Relaxed point defects in TeSe3Mg4 (P-3m1)

Each is one defect in a periodic cell, named by the atoms that it adds and removes. Nearby atoms may have rearranged, and its site needn't be the most stable one. Unless it was free, the lattice is the bulk crystal's, which may come from another functional.

One interstitial H atom (HMg28Se21Te7, charge -1), loosely relaxed in r2SCAN+rVV10:
57
Lattice="-7.8598 -6.8067 0 -9.8247 3.4034 0 0 0 -13.0021" pbc="T T T"
Te -9.819 -3.438 -12.958
Te -5.92 -3.437 -12.958
Te -11.752 0.027 -12.951
Te -7.866 0.039 -12.951
Te -13.806 -3.386 -12.938
Te -3.881 0 -12.942
Mg -9.485 -5.863 -11.226
Mg -16.052 -2.468 -11.223
Mg -11.795 -2.27 -11.223
Mg -3.958 -2.318 -11.196
Mg -7.89 -2.223 -11.195
Mg -5.841 1.127 -11.19
Mg -9.835 1.516 -11.221
H -17.646 -3.411 -10.794
Se -11.753 -4.546 -9.64
Se -13.791 -1.177 -9.643
Se -9.849 -1.094 -9.641
Se -5.893 -1.143 -9.637
Se -7.873 -4.414 -9.533
Se -2.075 -1.195 -9.53
Se -7.76 2.196 -9.525
Mg -9.853 -5.652 -8.066
Mg -15.698 -2.262 -8.064
Mg -11.794 -2.271 -8.086
Mg -9.833 1.106 -8.062
Mg -3.977 -2.327 -8.04
Mg -7.893 -2.2 -8.039
Mg -5.825 1.119 -8.039
Se -7.858 -6.803 -6.528
Se -13.729 -3.408 -6.478
Se -9.837 -3.379 -6.481
Se -5.899 -3.391 -6.482
Se -11.809 -0.02 -6.479
Se -7.846 -0.006 -6.476
Se -3.941 -0.008 -6.48
Mg -7.864 -4.547 -4.989
Mg -1.945 -1.127 -4.991
Mg -7.867 2.283 -4.987
Mg -11.778 -4.517 -4.938
Mg -13.741 -1.148 -4.94
Mg -9.838 -1.133 -4.94
Mg -5.893 -1.132 -4.929
Se -9.864 -5.634 -3.441
Se -15.66 -2.239 -3.434
Se -9.822 1.084 -3.44
Se -11.784 -2.26 -3.287
Se -3.939 -2.267 -3.339
Se -7.851 -2.246 -3.341
Se -5.87 1.134 -3.332
Mg -7.858 -4.445 -1.854
Mg -2.046 -1.184 -1.859
Mg -7.775 2.237 -1.851
Mg -11.791 -4.539 -1.723
Mg -13.752 -1.13 -1.725
Mg -9.809 -1.127 -1.727
Mg -5.888 -1.131 -1.688
Te -0.015 -0.006 -0.526

One interstitial H atom (HMg28Se21Te7, atomic moments summing to 0.5 μB), loosely relaxed in r2SCAN+rVV10:
57
Lattice="-7.8598 -6.8067 0 -9.8247 3.4034 0 0 0 -13.0021" pbc="T T T"
Te -9.81 -3.416 -12.984
Te -11.794 -0.044 -12.993
Te -3.935 -0.032 -12.987
H -16.046 -3.194 -12.394
Mg -9.826 -5.683 -11.222
Mg -11.804 -2.305 -11.243
Mg -7.867 -2.272 -11.242
Mg -3.925 -2.279 -11.237
Mg -9.838 1.131 -11.232
Mg -5.913 1.142 -11.247
Mg -15.631 -2.082 -11.001
Se -5.905 -1.15 -9.66
Se -9.834 -1.147 -9.655
Se -11.801 -4.558 -9.648
Se -7.878 -4.552 -9.628
Se -13.705 -1.123 -9.59
Se -1.975 -1.147 -9.638
Se -7.872 2.269 -9.637
Mg -7.866 -2.27 -8.061
Mg -9.825 1.117 -8.058
Mg -5.916 1.117 -8.065
Mg -9.842 -5.695 -8.041
Mg -15.726 -2.297 -7.975
Mg -11.763 -2.297 -8.043
Mg -3.935 -2.255 -8.041
Se -13.75 -3.427 -6.499
Se -9.822 -3.416 -6.505
Se -5.902 -3.41 -6.503
Se -11.792 -0.015 -6.502
Se -7.862 -0.022 -6.504
Se -3.94 -0.012 -6.501
Se -9.834 3.384 -6.498
Mg -13.75 -1.161 -4.956
Mg -1.968 -1.158 -4.97
Mg -7.859 2.243 -4.959
Mg -11.784 -4.549 -4.95
Mg -7.86 -4.548 -4.949
Mg -9.828 -1.148 -4.946
Mg -5.915 -1.143 -4.944
Se -9.833 -5.685 -3.38
Se -15.716 -2.285 -3.385
Se -11.774 -2.278 -3.369
Se -3.951 -2.297 -3.371
Se -9.824 1.106 -3.376
Se -5.89 1.105 -3.367
Se -7.86 -2.287 -3.345
Mg -11.744 -4.571 -1.789
Mg -7.862 -4.561 -1.78
Mg -13.757 -1.177 -1.775
Mg -9.827 -1.155 -1.768
Mg -5.904 -1.152 -1.754
Mg -2.06 -1.225 -1.849
Mg -7.852 2.236 -1.813
Te -13.69 -3.458 -0.091
Te -0.151 -0.083 -0.139
Te -5.904 -3.44 -0.004
Te -7.87 -0.005 -0.001

One interstitial H atom (HMg56Se42Te14, charge +1), relaxed in r2SCAN+rVV10:
113
Lattice="0 -13.6135 0 -13.7546 3.4034 0 -5.8948 -3.4034 -13.0021" pbc="T T T"
Te -11.845 -13.621 -12.999
Te -7.876 -13.605 -12.991
Te -17.71 -10.248 -12.986
Te -13.767 -10.215 -12.993
Mg -9.851 -12.466 -11.22
Mg -5.904 -12.46 -11.22
Mg -13.729 -12.442 -11.174
Mg -15.728 -9.063 -11.225
Mg -11.786 -9.065 -11.229
Mg -7.867 -9.086 -11.231
Mg -17.689 -5.669 -11.23
Mg -13.758 -5.683 -11.227
Mg -9.828 -5.677 -11.224
Mg -5.914 -5.714 -11.199
Mg -15.705 -2.291 -11.213
Mg -11.773 -2.277 -11.226
Mg -7.904 -15.806 -11.129
Mg -17.651 -12.378 -11.087
Se -15.727 -4.532 -9.651
Se -17.696 -1.106 -9.672
Se -13.764 -1.135 -9.653
Se -9.841 -14.736 -9.624
Se -5.9 -14.739 -9.62
Se -15.706 -11.33 -9.613
Se -11.791 -11.331 -9.626
Se -7.863 -11.345 -9.641
Se -17.689 -7.939 -9.644
Se -13.757 -7.944 -9.644
Se -9.818 -7.933 -9.647
Se -5.895 -7.939 -9.646
Se -11.792 -4.534 -9.647
Se -7.854 -4.53 -9.645
Mg -11.786 -9.057 -8.056
Mg -7.864 -9.071 -8.054
Mg -3.93 -9.074 -8.053
Mg -13.755 -5.677 -8.053
Mg -15.721 -2.264 -8.051
Mg -13.747 -12.497 -8.03
Mg -9.823 -12.472 -8.044
Mg -5.898 -12.463 -8.045
Mg -15.728 -9.052 -8.046
Mg -9.826 -5.676 -8.05
Mg -5.903 -5.665 -8.041
Mg -11.801 -2.277 -8.048
Mg -7.868 -2.279 -8.01
Mg -3.934 -2.273 -7.992
Se -7.862 -13.612 -6.501
Se -3.936 -13.608 -6.501
Se -13.754 -10.205 -6.514
Se -9.828 -10.206 -6.503
Se -5.895 -10.205 -6.503
Se -15.725 -6.8 -6.501
Se -11.793 -6.811 -6.491
Se -7.863 -6.808 -6.5
Se -3.933 -6.803 -6.516
Se -13.756 -3.411 -6.505
Se -9.833 -3.412 -6.498
Se -5.897 -3.408 -6.495
Se -15.725 -0.007 -6.497
Se -11.79 -0.005 -6.504
Mg -15.725 -11.331 -4.992
Mg -11.794 -11.341 -5.011
Mg -7.851 -11.335 -4.976
Mg -3.927 -11.34 -4.954
Mg -13.761 -7.949 -4.963
Mg -9.827 -7.946 -4.956
Mg -5.898 -7.94 -4.953
Mg -3.937 -4.562 -4.952
Mg -15.729 -4.533 -4.953
Mg -11.794 -4.542 -4.95
Mg -13.751 -1.154 -4.96
Mg -9.826 -1.155 -4.96
Mg -5.907 -1.132 -4.958
Mg -7.866 -4.545 -4.947
Se -5.884 -12.486 -3.367
Se -1.961 -12.484 -3.356
Se -7.872 -9.081 -3.353
Se -3.933 -9.082 -3.359
Se -13.758 -5.676 -3.357
Se -9.834 -5.682 -3.354
Se -5.91 -5.682 -3.36
Se -1.967 -5.669 -3.362
Se -11.793 -2.271 -3.361
Se -7.861 -2.271 -3.363
Se -3.941 -2.287 -3.386
Se -13.761 1.122 -3.386
Se -9.812 1.12 -3.387
Se -11.801 -9.104 -3.332
Mg -2.011 -1.211 -1.874
Mg -11.759 2.168 -1.917
Mg -7.834 -11.382 -1.83
Mg -3.945 -11.339 -1.777
Mg -13.785 -7.9 -1.805
Mg -9.825 -7.92 -1.788
Mg -5.897 -7.941 -1.778
Mg -1.973 -7.928 -1.778
Mg -3.945 -4.555 -1.779
Mg -11.794 -4.543 -1.776
Mg -7.862 -4.532 -1.774
Mg -13.752 -1.152 -1.78
Mg -9.819 -1.154 -1.783
Mg -5.874 -1.139 -1.782
H -11.955 -10.21 -0.001
Te -9.83 -10.218 -0.002
Te -3.935 -6.815 0.001
Te -13.751 -3.406 0
Te -9.842 -3.405 -0.003
Te -5.893 -3.392 -0.006
Te -1.965 -3.407 -0.013
Te -11.787 0.039 -0.017
Te -7.844 -0.001 -0.01
Te -3.836 0 0
Te -0.052 0.002 -0.001
